Relaxed point defects in GeSi4ClH2 (C2/m)

Each is one defect in a periodic cell, named by the atoms that it adds and removes. Nearby atoms may have rearranged, and its site needn't be the most stable one. Unless it was free, the lattice is the bulk crystal's, which may come from another functional.

One interstitial Ge atom (Cl6Ge7H12Si24, charge -3, atomic moments summing to 0.4 μB), loosely relaxed in r2SCAN+rVV10:
49
Lattice="0.4606 -3.8835 -9.3881 -8.4995 -5.8252 -0.1276 -8.4995 5.8252 -0.1276" pbc="T T T"
Si -12.908 -1.896 -9.566
Si -13.004 -5.808 -9.516
Ge -8.741 -6.045 -8.406
Ge -8.647 -1.836 -8.416
Ge -8.656 1.861 -8.361
Si -9.862 -3.905 -8.31
Si -10.172 0.039 -7.87
Si -1.775 -2.251 -7.729
Si -5.392 -3.949 -7.414
Si -13.946 -1.921 -7.441
Si -5.489 -0.021 -7.237
Si -6.776 -5.82 -7.033
Si -6.695 -2.046 -7.026
Si -6.736 1.957 -6.925
Ge -3.132 -4.09 -6.634
Cl -10.802 -3.75 -6.418
H -12.893 -1.835 -6.386
H -4.354 -0.045 -6.27
Cl -1.694 -1.223 -5.782
Cl -9.154 -0.179 -5.662
H -7.175 -5.813 -5.593
H -7.138 -2.177 -5.613
H -7.18 2.072 -5.51
H -3.06 -4.06 -5.071
H -9.232 -2.25 -4.175
H -9.162 2.097 -4.247
H -9.194 -5.569 -4.111
H -12.185 -0.106 -3.673
Cl -14.536 -1.885 -3.594
H -3.747 -1.831 -3.564
Cl -6.173 -0.056 -3.623
Cl -5.998 -3.94 -3.478
H -12.283 -3.872 -3.446
Si -9.89 2.013 -2.959
Si -9.866 -5.766 -2.798
Si -9.836 -2.013 -2.843
Si -11.088 -0.016 -2.671
Si -2.691 -1.89 -2.515
Si -11.188 -3.865 -2.429
Si -6.836 0.031 -1.623
Si -6.719 -3.874 -1.496
Si -6.776 3.895 -1.493
Ge -8.179 1.972 -1.289
Ge -8.115 -5.795 -1.193
Ge -8.12 -1.951 -1.218
Si -12.089 0.003 -0.498
Si -3.543 -1.877 -0.326
Si -5.021 -0.041 -0.201
Si -3.694 1.909 -0.19

One interstitial Si atom (Cl6Ge6H12Si25, charge +4), loosely relaxed in r2SCAN+rVV10:
49
Lattice="0.4606 -3.8835 -9.3881 -8.4995 -5.8252 -0.1276 -8.4995 5.8252 -0.1276" pbc="T T T"
Si -13.15 -5.68 -9.376
Si -13.13 -2.052 -9.365
Si -3.273 -1.77 -9.421
Si -4.543 -3.895 -9.228
Ge -8.516 1.919 -8.689
Ge -8.453 -5.747 -8.407
Ge -8.449 -2.042 -8.394
Si -9.869 -7.655 -8.128
Si -9.945 -3.892 -8.148
Si -9.849 -0.128 -8.122
Si -14.081 -1.956 -7.199
Si -5.602 0.036 -7.085
Si -5.407 -3.892 -7.005
Si -6.937 1.958 -6.794
Si -6.766 -5.794 -6.725
Si -6.747 -1.981 -6.737
Cl -10.7 -3.9 -6.236
H -12.972 -2.143 -6.221
Cl -10.496 0.054 -6.191
H -4.237 -3.908 -6.089
Cl -2.005 -2.046 -6.068
H -4.49 0.237 -6.11
H -7.848 1.96 -5.616
H -7.429 -5.782 -5.387
H -7.387 -2.009 -5.393
H -9.84 -5.757 -4.345
H -9.364 -2.118 -4.225
H -9.296 2.059 -4.211
Cl -14.214 -2.151 -3.564
H -12.297 -0.018 -3.577
Cl -5.899 0.017 -3.486
Cl -5.661 -3.69 -3.405
H -12.267 -4.28 -3.223
H -3.761 -1.569 -3.112
Si -9.787 -5.821 -2.855
Si -9.842 -1.901 -2.831
Si -9.833 1.893 -2.831
Si -11.218 -0.003 -2.557
Si -11.149 -3.825 -2.347
Si -2.623 -1.991 -2.245
Si -6.624 -3.793 -1.594
Si -6.654 0 -1.575
Si -6.645 3.797 -1.607
Ge -7.849 -5.818 -1.509
Ge -8.039 -1.92 -1.28
Ge -8.042 1.912 -1.265
Si -2.527 0.048 -0.531
Si -12.121 0.006 -0.365
Si -3.674 -2.111 -0.062

One interstitial Si atom (Cl6Ge6H12Si25, charge -2), loosely relaxed in r2SCAN+rVV10:
49
Lattice="0.4606 -3.8835 -9.3881 -8.4995 -5.8252 -0.1276 -8.4995 5.8252 -0.1276" pbc="T T T"
Si -12.984 -5.811 -9.513
Si -12.91 -1.921 -9.528
Ge -8.698 -6.003 -8.362
Ge -8.678 -1.812 -8.405
Ge -8.601 1.953 -8.359
Si -9.866 -3.896 -8.274
Si -10.153 0.185 -7.887
Si -1.739 -2.182 -7.725
Si -5.357 -3.919 -7.382
Si -13.926 -1.904 -7.387
Si -5.476 -0.013 -7.237
Si -6.737 -5.794 -6.979
Si -6.714 -2.012 -7.005
Si -6.715 1.969 -6.892
Si -3.101 -3.968 -6.693
Cl -10.827 -3.821 -6.402
H -12.845 -1.834 -6.359
H -4.354 -0.061 -6.254
Cl -9.647 -0.475 -5.786
Cl -1.565 -1.288 -5.726
H -7.156 -2.111 -5.586
H -7.141 -5.764 -5.543
H -7.201 2.013 -5.485
H -2.993 -3.981 -5.197
H -9.158 1.962 -4.268
H -9.132 -5.586 -4.095
H -9.121 -2.22 -4.127
H -12.172 -0.095 -3.658
Cl -14.533 -1.897 -3.593
Cl -6.239 -0.024 -3.596
H -12.236 -3.901 -3.503
H -3.718 -1.851 -3.473
Cl -5.95 -3.9 -3.446
Si -9.836 1.952 -2.946
Si -9.821 -5.77 -2.792
Si -9.8 -2.015 -2.826
Si -11.083 -0.038 -2.646
Si -11.157 -3.874 -2.47
Si -2.603 -1.926 -2.487
Si -6.818 0.002 -1.578
Si -6.693 -3.868 -1.483
Si -6.751 3.889 -1.495
Ge -8.15 1.964 -1.256
Ge -8.072 -5.795 -1.193
Ge -8.108 -1.967 -1.177
Si -12.076 -0.009 -0.478
Si -3.54 -1.919 -0.315
Si -4.976 -0.025 -0.176
Si -3.649 1.934 -0.224

One interstitial Si atom (Cl6Ge6H12Si25, charge -4), loosely relaxed in r2SCAN+rVV10:
49
Lattice="0.4606 -3.8835 -9.3881 -8.4995 -5.8252 -0.1276 -8.4995 5.8252 -0.1276" pbc="T T T"
Si -12.909 -5.878 -9.541
Si -12.869 -1.888 -9.536
Si -4.548 -3.896 -9.353
Ge -8.346 1.896 -8.798
Ge -8.716 -1.783 -8.301
Ge -8.717 -6.017 -8.232
Si -9.917 -3.904 -8.139
Si -1.466 -2.282 -8.043
Si -9.977 0.29 -8.048
Si -13.938 -1.886 -7.438
Si -5.462 -0.06 -7.309
Si -15.169 -3.879 -7.234
Si -5.343 -3.887 -7.128
Si -6.752 -2.013 -6.969
Si -6.731 -5.765 -6.932
H -12.857 -1.856 -6.416
Cl -10.811 -3.864 -6.254
Si -1.752 -3.822 -6.261
H -4.354 -0.092 -6.316
H -3.254 -3.889 -6.042
H -7.281 1.951 -5.751
H -7.229 -1.917 -5.554
H -7.134 -5.874 -5.491
Cl -2.369 -1.247 -5.347
Cl -10.81 -0.724 -5.33
H -9.47 1.978 -4.407
H -9.091 -5.587 -4.298
H -8.915 -2.099 -3.999
Cl -14.343 -2.285 -3.662
H -12.118 -3.997 -3.645
Cl -5.876 -3.6 -3.517
Cl -6.364 -0.023 -3.468
H -12.394 0.026 -3.274
H -3.84 -1.79 -3.232
Si -9.747 -5.808 -2.991
Si -9.881 1.98 -2.889
Si -9.811 -1.959 -2.826
Si -11.084 -3.922 -2.574
Si -11.104 0 -2.545
Si -2.617 -1.868 -2.41
Ge -7.836 -5.831 -1.575
Si -6.626 3.79 -1.591
Si -6.617 -3.803 -1.547
Si -6.847 -0.018 -1.386
Ge -8.184 1.979 -1.177
Ge -8.169 -2.01 -1.079
Si -12.062 -0.012 -0.371
Si -3.581 1.853 -0.311
Si -3.529 -1.852 -0.246

One interstitial Si atom (Cl6Ge6H12Si25, charge +1, atomic moments summing to 0.4 μB), loosely relaxed in r2SCAN+rVV10:
49
Lattice="0.4606 -3.8835 -9.3881 -8.4995 -5.8252 -0.1276 -8.4995 5.8252 -0.1276" pbc="T T T"
Si -12.936 -5.808 -9.423
Si -4.458 -3.879 -9.364
Si -12.94 -1.935 -9.429
Ge -8.549 -5.829 -8.386
Ge -8.454 1.945 -8.42
Si -9.877 -7.807 -8.281
Ge -8.497 -1.956 -8.345
Si -9.834 0.018 -8.259
Si -9.894 -3.875 -8.178
Si -5.496 -3.893 -7.266
Si -13.915 -1.923 -7.273
Si -5.398 0.005 -7.132
Si -6.743 -5.836 -6.853
Si -6.69 -1.934 -6.814
Si -6.686 1.948 -6.82
Cl -10.708 -3.885 -6.264
H -12.823 -1.878 -6.262
Cl -10.544 0.022 -6.17
H -4.398 -3.99 -6.09
Cl -2.149 -2.067 -6.109
H -4.305 -0.003 -6.121
H -7.277 -5.796 -5.461
H -7.317 1.961 -5.467
H -7.226 -1.983 -5.424
Si -3.1 -4.009 -4.748
H -9.195 -5.817 -4.232
H -9.177 -1.962 -4.222
H -8.881 1.988 -4.1
H -12.208 -3.92 -3.574
H -12.14 0.049 -3.573
Cl -14.365 -1.953 -3.527
Cl -6.029 0.034 -3.457
Cl -5.918 -3.856 -3.413
H -3.674 -1.925 -3.395
Si -9.783 -5.802 -2.86
Si -9.796 -1.97 -2.865
Si -9.769 1.961 -2.893
Si -11.118 -3.892 -2.561
Si -11.033 -0.004 -2.518
Si -2.553 -1.922 -2.386
Si -6.67 -3.866 -1.453
Si -6.701 0.008 -1.485
Si -6.641 3.882 -1.469
Ge -8.005 -5.83 -1.282
Ge -8.055 -1.939 -1.24
Ge -8.028 1.962 -1.194
Si -12.081 0.015 -0.384
Si -3.618 1.944 -0.285
Si -3.594 -1.934 -0.25

One interstitial Si atom (Cl6Ge6H12Si25, charge -1, atomic moments summing to 0.4 μB), loosely relaxed in r2SCAN+rVV10:
49
Lattice="0.4606 -3.8835 -9.3881 -8.4995 -5.8252 -0.1276 -8.4995 5.8252 -0.1276" pbc="T T T"
Si -12.969 -5.815 -9.476
Si -12.928 -1.943 -9.481
Ge -8.615 -1.833 -8.469
Ge -8.612 -5.931 -8.419
Ge -8.521 1.957 -8.367
Si -9.862 -3.881 -8.277
Si -10.043 0.151 -7.996
Si -1.56 -2.074 -7.858
Si -5.403 -3.894 -7.356
Si -13.919 -1.909 -7.332
Si -5.456 -0.014 -7.199
Si -6.734 -1.981 -6.982
Si -6.729 -5.8 -6.944
Si -6.692 1.962 -6.843
Si -3.148 -3.913 -6.683
Cl -10.778 -3.859 -6.393
H -12.824 -1.83 -6.323
H -4.345 -0.083 -6.209
Cl -10.045 -0.545 -5.946
Cl -1.714 -1.354 -5.838
H -7.247 -2.066 -5.584
H -7.2 -5.759 -5.529
H -7.262 1.987 -5.467
H -3.079 -3.922 -5.182
H -9.214 1.971 -4.282
H -9.171 -2.142 -4.168
H -9.182 -5.69 -4.122
Cl -14.432 -1.912 -3.579
H -12.189 -0.07 -3.633
Cl -6.162 -0.039 -3.622
H -12.238 -3.944 -3.454
Cl -5.884 -3.897 -3.443
H -3.737 -1.833 -3.354
Si -9.843 1.947 -2.931
Si -9.803 -5.794 -2.773
Si -9.813 -1.997 -2.835
Si -11.101 -0.028 -2.621
Si -11.129 -3.89 -2.456
Si -2.593 -1.93 -2.404
Si -6.765 0.001 -1.622
Si -6.661 -3.871 -1.5
Si -6.698 3.874 -1.506
Ge -8.098 1.952 -1.307
Ge -8.018 -5.809 -1.218
Ge -8.065 -1.962 -1.24
Si -12.079 -0.009 -0.455
Si -3.589 -1.927 -0.249
Si -3.638 1.928 -0.201
Si -4.99 -0.012 -0.136

One interstitial Si atom (Cl6Ge6H12Si25, charge -3, atomic moments summing to 0.4 μB), loosely relaxed in r2SCAN+rVV10:
49
Lattice="0.4606 -3.8835 -9.3881 -8.4995 -5.8252 -0.1276 -8.4995 5.8252 -0.1276" pbc="T T T"
Si -12.907 -5.869 -9.524
Si -12.865 -1.897 -9.506
Si -4.532 -3.9 -9.389
Ge -8.363 1.893 -8.793
Ge -8.683 -1.808 -8.325
Ge -8.663 -5.979 -8.24
Si -9.905 -3.905 -8.139
Si -1.434 -2.236 -8.103
Si -9.955 0.264 -8.057
Si -13.941 -1.919 -7.407
Si -5.463 -0.042 -7.285
Si -5.353 -3.886 -7.191
Si -6.712 1.939 -7.087
Si -6.729 -2.007 -6.959
Si -6.695 -5.784 -6.895
Si -1.954 -3.767 -6.351
H -12.864 -1.948 -6.388
Cl -10.786 -3.891 -6.255
H -4.376 -0.027 -6.275
H -3.422 -3.88 -6.03
H -7.378 1.936 -5.749
H -7.24 -1.953 -5.557
H -7.112 -5.843 -5.458
Cl -2.33 -1.33 -5.359
Cl -10.837 -0.711 -5.374
H -9.097 -5.604 -4.275
H -9.399 1.96 -4.312
H -8.929 -2.08 -4.008
H -12.113 -3.988 -3.659
Cl -14.332 -2.24 -3.658
Cl -5.847 -3.605 -3.499
Cl -6.294 -0.003 -3.503
H -12.408 -0.012 -3.274
H -3.849 -1.758 -3.211
Si -9.729 -5.794 -2.95
Si -9.905 1.97 -2.873
Si -9.801 -1.966 -2.814
Si -11.085 -3.916 -2.584
Si -11.117 -0.025 -2.547
Si -2.609 -1.857 -2.415
Si -6.616 3.802 -1.592
Ge -7.82 -5.818 -1.546
Si -6.592 -3.796 -1.541
Si -6.815 -0.012 -1.446
Ge -8.156 1.978 -1.208
Ge -8.135 -1.993 -1.098
Si -12.052 -0.011 -0.367
Si -3.591 1.86 -0.332
Si -3.524 -1.862 -0.243

One interstitial H atom (Cl6Ge6H13Si24, charge +1), loosely relaxed in r2SCAN+rVV10:
49
Lattice="0.4606 -3.8835 -9.3881 -8.4995 -5.8252 -0.1276 -8.4995 5.8252 -0.1276" pbc="T T T"
Si -12.896 -1.898 -9.457
Si -12.942 -5.833 -9.409
Si -4.436 -3.879 -9.288
Ge -8.522 -5.821 -8.388
Ge -8.525 -1.962 -8.403
Ge -8.558 1.926 -8.443
Si -9.888 -7.762 -8.166
Si -9.905 -3.891 -8.173
Si -9.903 -0.024 -8.23
Si -13.714 -1.6 -7.28
Si -5.406 -3.879 -7.127
H -14.437 -3.025 -7.123
Si -5.399 -0.12 -7.119
Si -6.775 -5.759 -6.784
Si -6.761 -2 -6.807
Si -6.931 1.582 -6.773
Cl -10.702 -3.882 -6.251
Cl -10.669 0.032 -6.293
H -12.754 -1.825 -6.175
H -4.349 -3.88 -6.08
Cl -2.166 -1.951 -6.115
H -4.375 -0.019 -6.046
H -7.277 -5.821 -5.384
H -7.331 -1.99 -5.429
H -7.361 1.828 -5.373
H -9.155 -5.77 -4.206
H -9.202 -1.916 -4.184
H -9.229 1.897 -4.199
H -12.195 -3.891 -3.529
Cl -14.395 -1.964 -3.524
H -3.671 -1.91 -3.471
H -12.225 -0.014 -3.525
Cl -5.868 -3.856 -3.366
Cl -5.882 -0.012 -3.382
Si -9.78 -5.803 -2.852
Si -9.815 -1.928 -2.823
Si -9.828 1.931 -2.834
Si -11.093 -3.88 -2.529
Si -2.579 -1.92 -2.461
Si -11.127 -0.003 -2.519
Si -6.66 0.009 -1.454
Si -6.659 3.864 -1.459
Si -6.662 -3.862 -1.445
Ge -8 -5.824 -1.265
Ge -8.043 1.938 -1.255
Ge -8.032 -1.929 -1.24
Si -12.103 -0.002 -0.36
Si -3.57 -1.908 -0.319
Si -3.582 1.939 -0.246

One interstitial H atom (Cl6Ge6H13Si24, charge -1), loosely relaxed in r2SCAN+rVV10:
49
Lattice="0.4606 -3.8835 -9.3881 -8.4995 -5.8252 -0.1276 -8.4995 5.8252 -0.1276" pbc="T T T"
Si -13.003 -5.817 -9.459
Si -12.984 -1.953 -9.415
Si -4.496 -3.884 -9.298
Ge -8.574 -5.794 -8.442
Ge -8.618 1.888 -8.406
Si -9.914 -7.763 -8.242
Si -9.828 -3.764 -8.247
Ge -8.278 -1.944 -8.248
Si -9.856 -0.152 -8.228
Si -14.013 -1.952 -7.281
Si -5.357 -3.964 -7.103
Si -5.366 0.086 -7.132
Si -6.788 -5.813 -6.871
Si -6.807 1.92 -6.869
H -12.688 -5.323 -6.442
H -4.182 -4.366 -6.277
Cl -10.535 -3.811 -6.267
Cl -10.583 -0.134 -6.256
H -12.942 -1.968 -6.245
Cl -2.259 -1.914 -6.198
Si -5.976 -1.934 -6.1
H -7.376 -5.829 -5.5
H -7.367 1.924 -5.486
H -7.302 -1.929 -5.431
H -4.966 -1.921 -4.987
H -9.264 -5.852 -4.199
H -9.237 -1.932 -4.205
H -9.273 1.964 -4.232
H -12.188 -3.84 -3.594
Cl -14.455 -1.915 -3.554
H -12.201 -0.047 -3.55
Cl -5.903 -4.02 -3.355
H -3.758 -1.935 -3.422
Cl -5.87 0.139 -3.358
Si -9.851 1.953 -2.856
Si -9.866 -5.84 -2.834
Si -9.822 -1.933 -2.834
Si -11.13 -3.873 -2.547
Si -11.126 0.004 -2.521
Si -2.67 -1.954 -2.396
Si -6.721 0.064 -1.454
Si -6.738 3.851 -1.485
Si -6.717 -3.913 -1.438
Ge -8.033 -1.928 -1.274
Ge -8.094 -5.847 -1.239
Ge -8.144 1.951 -1.215
Si -12.111 -0.007 -0.359
Si -3.644 1.945 -0.276
Si -3.628 -1.946 -0.229

One interstitial H atom (Cl6Ge6H13Si24, charge -3), loosely relaxed in r2SCAN+rVV10:
49
Lattice="0.4606 -3.8835 -9.3881 -8.4995 -5.8252 -0.1276 -8.4995 5.8252 -0.1276" pbc="T T T"
Si -13.088 -5.684 -9.452
Si -12.97 -1.831 -9.421
Si -4.486 -3.825 -9.275
H -1.752 -3.555 -9.289
Ge -8.602 -5.957 -8.412
Si -1.415 -2.227 -8.415
Ge -8.447 -1.929 -8.424
Si -9.831 -3.878 -8.261
Si -9.657 0.123 -8.191
Ge -8.145 1.965 -8.215
Si -13.816 -1.839 -7.222
Si -5.454 -3.888 -7.124
Si -5.266 -0.029 -7.08
Si -6.772 -5.821 -6.883
Si -14.895 -3.869 -6.788
Si -6.67 -1.899 -6.836
Cl -2.165 -2.289 -6.396
Cl -10.572 -3.833 -6.276
H -12.665 -1.566 -6.31
H -4.008 -0.218 -6.3
Cl -10.341 -0.019 -6.183
H -4.351 -3.939 -6.123
H -7.355 -5.809 -5.507
H -7.305 -1.892 -5.485
H -7.084 1.977 -5.337
H -9.354 -1.959 -4.153
H -9.369 1.984 -4.158
H -9.416 -5.827 -4.087
H -12.288 -3.877 -3.668
Cl -14.441 -1.903 -3.526
H -12.267 -0.053 -3.483
Cl -5.994 -3.963 -3.387
Cl -5.92 -0.088 -3.385
H -3.873 -2.135 -3.206
Si -9.918 -1.996 -2.772
Si -9.899 1.926 -2.763
Si -1.535 -0.011 -2.592
Si -11.318 -3.87 -2.535
Si -11.171 -0.018 -2.472
Si -2.722 -1.986 -2.271
Si -6.773 3.937 -1.461
Si -6.711 -3.963 -1.395
Si -6.692 -0.08 -1.419
Ge -8.022 1.915 -1.294
Ge -8.161 -5.827 -1.242
Ge -8.084 -2.003 -1.249
Si -12.137 0.072 -0.322
Si -3.815 2.095 -0.282
Si -3.539 -1.863 -0.068

One interstitial Cl atom (Cl7Ge6H12Si24, charge +1), loosely relaxed in r2SCAN+rVV10:
49
Lattice="0.4606 -3.8835 -9.3881 -8.4995 -5.8252 -0.1276 -8.4995 5.8252 -0.1276" pbc="T T T"
Si -12.922 -5.797 -9.559
Si -12.892 -1.952 -9.501
Si -3.206 -1.977 -9.397
Ge -8.455 -1.945 -8.552
Ge -8.531 -5.863 -8.42
Ge -8.487 1.927 -8.386
Si -9.82 -3.878 -8.325
Si -9.837 -0.023 -8.264
Si -9.857 -7.804 -8.067
Si -5.402 -3.912 -7.322
Si -13.873 -1.944 -7.342
Si -5.385 -0.017 -7.258
Si -6.671 -1.969 -6.987
Si -6.683 -5.841 -6.928
Si -6.645 1.934 -6.873
H -4.253 -3.903 -6.374
Cl -10.608 -3.802 -6.405
H -12.802 -1.903 -6.311
Cl -10.639 -0.068 -6.35
H -4.241 -0.055 -6.306
Cl -2.115 -1.969 -6.016
H -7.271 -2.017 -5.622
H -7.231 -5.772 -5.542
H -7.173 1.91 -5.479
H -9.191 1.909 -4.359
H -8.885 -6.04 -4.266
H -8.966 -1.794 -4.321
Cl -12.547 -4.059 -3.848
Cl -14.619 -1.653 -3.688
H -12.179 -0.07 -3.68
Cl -6.318 -0.348 -3.624
Cl -5.882 -3.894 -3.456
H -3.676 -1.847 -3.505
Si -9.603 -5.972 -2.961
Si -10.726 -3.933 -2.976
Si -9.668 -1.854 -3.008
Si -9.788 1.919 -2.995
Si -11.091 -0.016 -2.668
Si -2.567 -1.961 -2.517
Si -6.719 -0.057 -1.61
Si -6.658 3.891 -1.581
Si -6.625 -3.892 -1.521
H -11.138 -3.91 -1.397
Ge -8.006 1.938 -1.413
Ge -8.05 -1.999 -1.259
Ge -7.991 -5.822 -1.224
Si -12.034 -0.004 -0.496
Si -3.518 -1.971 -0.353
Si -4.901 -0.08 -0.108

One interstitial Cl atom (Cl7Ge6H12Si24, charge +3), loosely relaxed in r2SCAN+rVV10:
49
Lattice="0.4606 -3.8835 -9.3881 -8.4995 -5.8252 -0.1276 -8.4995 5.8252 -0.1276" pbc="T T T"
Si -12.909 -5.785 -9.391
Si -4.639 -3.788 -9.35
Ge -8.254 -1.995 -8.451
Ge -8.639 -5.644 -8.412
Ge 0.343 -3.449 -8.322
Si -9.968 -3.639 -8.208
Si -9.916 -7.646 -8.126
Cl -11.064 0.202 -7.874
Si -14.459 -1.905 -7.842
Si -8.916 0.131 -7.705
Si -5.373 -3.989 -7.11
Si -5.279 -0.117 -7.053
Si -6.872 -5.779 -6.811
H -13.83 -2.943 -6.791
Si -6.584 -2.064 -6.736
Si -6.615 1.78 -6.553
Cl -10.863 -3.481 -6.351
H -4.249 -4.146 -6.153
Cl -2.147 -2.027 -6.087
H -4.196 0.03 -6.044
Cl -8.967 0.188 -5.659
H -7.346 -6.045 -5.427
H -7.311 -2.042 -5.449
H -7.121 2.359 -5.293
H -9.286 -5.802 -4.191
H -9.246 -2.07 -4.199
H -9.261 2.286 -4.144
H -12.232 0.181 -3.659
Cl -6.004 -3.724 -3.64
H -12.294 -3.946 -3.51
Cl -14.241 -1.829 -3.519
Cl -5.909 -0.008 -3.472
H -3.82 -1.888 -3.264
Si -9.919 -1.921 -2.881
Si -9.874 -5.756 -2.817
Si -9.866 2.056 -2.809
Si -11.134 0.078 -2.66
Si -11.19 -3.851 -2.519
Si -2.637 -1.866 -2.35
Si -6.763 -3.765 -1.736
Si -6.773 0.074 -1.589
Si -6.584 3.938 -1.5
Ge -7.963 -5.773 -1.393
Ge -8.01 2.054 -1.361
Ge -8.15 -1.849 -1.296
Si -12.087 0.045 -0.48
Si -3.944 -1.86 -0.418
Si -13.521 1.901 -0.308
Si -3.609 1.922 -0.221

One interstitial Cl atom (Cl7Ge6H12Si24, charge -1), loosely relaxed in r2SCAN+rVV10:
49
Lattice="0.4606 -3.8835 -9.3881 -8.4995 -5.8252 -0.1276 -8.4995 5.8252 -0.1276" pbc="T T T"
Si -12.884 -5.812 -9.486
Si -12.916 -1.965 -9.438
Si -4.446 -3.867 -9.253
Ge -8.477 1.938 -8.424
Ge -8.543 -5.816 -8.349
Ge -8.562 -1.955 -8.341
Si -9.866 -7.783 -8.231
Si -9.877 0.016 -8.208
Si -9.939 -3.89 -8.142
Si -13.948 -1.891 -7.338
Si -5.434 -0.056 -7.259
Si -5.467 -3.875 -7.098
Si -6.652 1.931 -6.89
Si -6.771 -5.824 -6.778
Si -6.768 -1.932 -6.801
Cl -11.317 -3.898 -6.595
H -12.917 -1.809 -6.269
Cl -10.642 0.051 -6.265
Cl -2.164 -1.994 -6.174
H -4.416 -0.154 -6.178
H -4.367 -3.867 -6.093
Cl -8.448 -3.9 -5.616
H -7.244 1.894 -5.519
H -7.105 -6.207 -5.384
H -7.107 -1.55 -5.408
H -9.211 -5.978 -4.217
H -9.116 -1.819 -4.171
H -9.158 2.026 -4.178
H -12.133 -0.009 -3.654
H -12.13 -3.889 -3.593
Cl -14.415 -2.015 -3.547
Cl -5.785 -3.856 -3.36
H -3.668 -1.922 -3.41
Cl -5.888 0.036 -3.339
Si -9.781 -5.859 -2.851
Si -9.767 -1.906 -2.843
Si -9.793 1.961 -2.828
Si -11.037 -3.887 -2.583
Si -11.088 0.012 -2.593
Si -2.603 -1.936 -2.37
Si -6.638 -3.869 -1.463
Si -6.647 3.863 -1.466
Si -6.677 0.011 -1.406
Ge -7.996 -5.827 -1.281
Ge -8.036 -1.94 -1.208
Ge -8.055 1.948 -1.194
Si -12.039 0.011 -0.456
Si -3.562 1.929 -0.302
Si -3.608 -1.937 -0.238

One interstitial Cl atom (Cl7Ge6H12Si24, charge -3), loosely relaxed in r2SCAN+rVV10:
49
Lattice="0.4606 -3.8835 -9.3881 -8.4995 -5.8252 -0.1276 -8.4995 5.8252 -0.1276" pbc="T T T"
Si -12.979 -5.887 -9.525
Si -13.004 -1.926 -9.459
Ge -8.777 -6.146 -8.521
Ge -8.558 -1.964 -8.468
Si -9.869 -3.979 -8.292
Ge -0.258 -3.582 -8.325
Si -9.84 0.07 -8.249
Si -5.545 -4.003 -7.422
Si -14.071 -1.936 -7.328
Si -1.791 -1.917 -7.305
Si -5.559 0.062 -7.331
Si -6.926 -5.836 -7.037
Si -6.695 -1.985 -6.966
Si -6.895 1.936 -6.994
H -4.531 -4.256 -6.366
Cl -10.634 -3.901 -6.322
H -12.968 -1.915 -6.323
Cl -10.601 -0.017 -6.278
H -4.552 0.288 -6.265
Cl -3.454 -2.006 -5.76
H -7.249 -5.524 -5.619
H -7.259 -2.027 -5.582
H -7.248 1.692 -5.572
Cl -0.266 -1.927 -5.315
H -9.316 -5.575 -4.183
H -9.357 -1.931 -4.242
H -9.315 1.712 -4.2
H -12.15 -3.869 -3.587
Cl -14.33 -1.949 -3.59
Cl -5.907 0.108 -3.587
Cl -5.897 -3.901 -3.463
H -12.197 -0.007 -3.542
H -3.759 -1.944 -3.266
Si -9.858 -5.741 -2.816
Si -9.847 -1.954 -2.832
Si -9.853 1.897 -2.833
Si -11.15 -0.019 -2.483
Si -11.186 -3.854 -2.442
Si -2.575 -1.935 -2.377
Si -6.637 -0.01 -1.614
Si -6.707 -3.866 -1.522
Si -6.696 3.913 -1.549
Ge -8.04 -1.902 -1.288
Ge -8.022 1.928 -1.315
Ge -8.076 -5.809 -1.248
Si -12.174 -0.013 -0.366
Si -3.598 -1.944 -0.237
Si -4.876 0.056 -0.076
Si -3.485 1.973 -0.113

Ge in place of one Si atom (Cl6Ge7H12Si23, charge -2), loosely relaxed in r2SCAN+rVV10:
48
Lattice="0.4606 -3.8835 -9.3881 -8.4995 -5.8252 -0.1276 -8.4995 5.8252 -0.1276" pbc="T T T"
Si -12.962 -5.817 -9.378
Si -4.518 -3.893 -9.333
Si -13.04 -1.95 -9.288
Ge -8.47 -5.855 -8.423
Ge -8.531 -1.94 -8.402
Ge -8.55 1.936 -8.349
Si -9.895 -7.758 -8.141
Si -9.854 -3.921 -8.148
Si -9.913 -0.001 -8.121
Si -13.927 -1.955 -7.108
Si -5.477 0.022 -7.114
Ge -5.455 -3.878 -7.044
Si -6.759 -5.866 -6.758
Si -6.771 -1.902 -6.799
Si -6.773 1.953 -6.767
H -4.026 -3.891 -6.476
Cl -10.588 -3.912 -6.178
Cl -10.605 -0.125 -6.134
H -4.385 0.02 -6.102
H -12.974 -1.989 -5.959
Cl -2.114 -1.862 -6.041
H -7.467 -1.815 -5.492
H -7.448 -5.853 -5.44
H -7.359 1.883 -5.397
Cl -5.706 -3.715 -4.322
H -9.28 -5.85 -4.077
H -9.313 -1.927 -4.127
H -9.31 1.943 -4.146
Cl -14.435 -1.921 -3.471
Cl -6.014 0.022 -3.493
H -12.191 -3.904 -3.447
H -12.183 -0.028 -3.432
H -3.695 -1.901 -3.287
Si -9.856 1.95 -2.757
Si -9.795 -5.827 -2.676
Si -9.794 -1.954 -2.715
Si -11.105 -3.887 -2.426
Si -11.111 -0.012 -2.396
Si -2.623 -1.933 -2.251
Si -6.378 -3.942 -1.703
Si -6.693 -0.039 -1.509
Si -6.71 3.917 -1.393
Ge -7.901 -2.104 -1.258
Ge -7.946 -5.687 -1.165
Ge -8.03 1.929 -1.242
Si -12.119 0.032 -0.254
Si -3.633 1.924 -0.172
Si -3.656 -1.968 -0.124
